Relaxed surfaces of Ta5NbC4 (C2/m)

Miller indices refer to the conventional cell with roughly a = 13.7 Å, b = 3.1 Å, c = 6.3 Å, beta = 103.8°. A slab's termination, or an adsorbate's site, needn't be the most stable one. Unless it was free, the lattice is the bulk crystal's, which may come from another functional.

A (100) slab (8 C, 2 Nb and 10 Ta atoms), relaxed in r2SCAN:
20
Lattice="3.111 0 0 0 6.2472 0 0 0 25.9547" pbc="T T F"
C 0 6.126 7.314
Ta 1.556 1.369 7.573
Ta 1.556 4.629 7.555
C 1.556 4.548 9.644
C 1.556 1.445 9.686
Ta 0 3.003 9.715
Nb 0 6.121 9.705
Ta 1.556 1.405 11.875
Ta 1.556 4.609 11.863
C 0 6.117 11.891
Ta 0 2.986 14.08
C 1.556 4.521 14.064
Ta 0 6.029 14.092
Ta 1.556 1.388 16.24
Nb 1.556 4.517 16.25
C 0 2.945 16.269
C 0 6.09 16.311
Ta 0 3.022 18.382
Ta 0 6.009 18.399
C 1.556 4.512 18.641

A (11-2) slab (20 C, 5 Nb and 25 Ta atoms), relaxed in r2SCAN:
50
Lattice="6.9937 0 0 2.8316 8.35 0 0 0 23.8066" pbc="T T F"
C 6.962 0.091 7.319
C 1.407 4.136 7.349
C 4.224 5.547 7.389
C 6.973 7.015 7.401
Ta 4.913 0.639 7.599
Ta 7.706 2.132 7.643
Nb 9.086 6.243 7.574
Ta 4.839 7.564 7.609
Ta 3.49 3.583 7.67
Ta 6.338 4.938 7.675
C 4.855 0.681 9.699
Ta 2.749 1.357 9.745
C 7.635 2.107 9.695
Ta 5.545 2.76 9.734
Ta 8.392 4.17 9.734
Ta 4.185 5.557 9.708
C 2.116 6.24 9.685
Ta 6.993 6.941 9.684
C 4.889 7.642 9.707
Nb 9.787 8.345 9.746
Ta 4.869 0.709 11.842
Ta 4.904 7.638 11.849
C 2.76 1.367 11.907
Nb 7.654 2.076 11.903
C 5.554 2.784 11.9
C 8.324 4.191 11.887
Ta 9.07 6.251 11.903
C 2.821 8.311 11.92
Ta 3.445 3.443 11.965
Ta 6.241 4.863 11.957
Ta 2.769 1.391 14.073
C 7.673 2.044 14.112
Ta 5.565 2.794 14.062
C 3.459 3.47 14.107
Nb 8.352 4.156 14.061
C 6.256 4.859 14.1
Ta 4.153 5.56 14.123
C 9.029 6.261 14.122
Ta 6.96 6.944 14.099
Ta 9.747 8.331 14.072
Ta 4.823 0.568 16.136
Ta 4.807 7.564 16.132
Ta 7.602 2.019 16.164
Ta 3.401 3.512 16.208
Ta 6.306 4.938 16.198
Nb 9.054 6.258 16.232
C 4.173 5.487 16.406
C 6.921 6.954 16.418
C 6.906 0.015 16.457
C 8.345 4.061 16.487

A (001) slab (24 C, 6 Nb and 30 Ta atoms), relaxed in r2SCAN:
60
Lattice="6.222 0 0 1.5555 6.8185 0 0 0 33.1044" pbc="T T F"
Ta 6.211 0.022 7.653
Ta 1.509 2.489 8.554
Ta 4.711 2.508 8.567
C 1.568 0.378 8.846
C 4.654 0.383 8.852
Ta 3.101 5.104 9.559
Ta 6.227 5.097 9.567
C 3.104 2.912 9.928
C 6.227 2.912 9.967
Nb 3.109 0.729 10.411
Nb 6.225 0.75 10.587
C 1.557 5.401 11.02
C 4.663 5.407 11.027
Ta 4.652 3.223 11.44
Ta 1.567 3.233 11.45
C 1.563 1.073 12.035
C 4.658 1.071 12.033
Ta 3.121 5.772 12.492
Ta 6.21 5.773 12.489
Ta 3.111 1.493 13.492
Ta 6.222 1.496 13.53
Ta 1.554 4.018 14.562
Ta 4.667 4.022 14.562
C 1.557 1.894 15.009
C 4.665 1.894 15.007
Ta 3.111 6.556 15.596
Ta 6.223 6.557 15.596
C 3.111 4.383 16.038
C 6.222 4.384 16.04
Nb 3.111 2.226 16.547
Nb 6.222 2.228 16.558
C 3.111 0.071 17.064
C 6.222 0.072 17.067
Ta 1.555 4.718 17.508
Ta 4.666 4.716 17.508
C 1.554 2.56 18.095
C 4.668 2.561 18.097
Ta 1.557 0.437 18.543
Ta 4.666 0.433 18.543
Ta 3.111 2.959 19.575
Ta 6.222 2.962 19.612
Ta 1.545 5.501 20.612
Ta 4.679 5.5 20.615
C 1.548 3.382 21.07
C 4.675 3.384 21.071
Ta 1.545 1.222 21.654
Ta 4.682 1.232 21.664
C 3.11 5.873 22.084
C 6.226 5.866 22.078
Nb 3.108 3.704 22.517
Nb 6.224 3.726 22.693
C 3.106 1.542 23.137
C 6.229 1.543 23.176
Ta 1.566 6.169 23.546
Ta 4.661 6.177 23.538
C 1.543 4.076 24.258
C 4.679 4.072 24.252
Ta 4.623 1.946 24.537
Ta 1.602 1.966 24.551
Ta 3.122 4.433 25.452

A (11-1) slab (32 C, 8 Nb and 40 Ta atoms), relaxed in r2SCAN:
80
Lattice="6.9937 0 0 -2.7144 13.2857 0 0 0 25.9827" pbc="T T F"
Ta 0.069 0.141 7.683
C 0.719 1.958 8.067
C 2.925 8.648 8.111
Ta 4.925 7.991 8.234
Ta 2.806 1.271 8.334
C -1.286 9.857 8.53
Ta 5.623 2.569 8.647
C 3.539 3.232 8.563
Ta 0.853 9.173 8.625
Nb 3.559 10.491 8.916
Nb 1.415 3.825 8.955
C -0.695 4.565 9.025
C 1.461 11.184 8.989
Ta -0.632 11.727 9.301
Ta 4.163 5.084 9.371
C 2.095 5.855 9.449
C 4.26 12.533 9.494
Ta 0.067 6.385 9.745
Ta 2.155 13.06 9.742
Ta 2.855 7.786 10.147
Ta 0.715 1.217 10.292
Ta 3.502 2.516 10.778
Ta -1.352 9.167 10.751
C 3.569 9.811 10.894
C 1.418 3.169 10.951
Ta -0.702 3.829 11.183
Ta 1.462 10.469 11.157
C 4.203 4.507 11.406
C -0.643 11.149 11.377
Nb 4.261 11.834 11.589
Nb 2.105 5.148 11.654
C 0.006 5.822 11.824
C 2.145 12.467 11.82
Ta 4.899 6.452 12.097
Ta 0.042 13.081 12.105
C 0.649 0.514 12.316
C 2.783 7.158 12.257
Ta 0.709 7.768 12.522
Ta 5.553 1.123 12.554
Ta 1.38 2.469 13.022
Ta 3.527 9.11 12.96
Ta -0.645 10.456 13.428
Ta 4.198 3.812 13.461
C 2.125 4.421 13.726
C 4.259 11.066 13.666
Ta 0.009 5.127 13.886
Ta 2.151 11.784 13.877
C 4.902 5.758 14.159
C 0.048 12.397 14.163
Nb 2.802 6.431 14.328
Nb -2.068 13.03 14.394
C 5.55 0.43 14.605
C 0.705 7.072 14.577
Ta 3.446 1.11 14.825
Ta -1.385 7.751 14.8
C 3.489 8.41 15.032
C 1.338 1.769 15.089
Ta 6.259 2.412 15.232
Ta 1.406 9.063 15.205
Ta 4.193 10.362 15.691
Ta 2.053 3.793 15.836
Ta 4.84 5.194 16.238
Ta 0.038 11.805 16.241
C 2.812 5.724 16.534
C -2.067 12.332 16.488
Ta 0.745 6.495 16.611
Ta 2.825 13.138 16.682
C 3.446 0.395 16.994
C -1.392 7.014 16.958
Nb 3.493 7.754 17.028
Nb 1.348 1.088 17.067
Ta -0.715 9.011 17.336
Ta 4.055 2.407 17.358
C 1.369 8.347 17.42
C 6.193 1.722 17.453
Ta 2.101 10.309 17.648
Ta -0.017 3.588 17.748
C 1.982 2.931 17.872
C 4.188 9.621 17.916
Ta -2.155 11.439 18.299
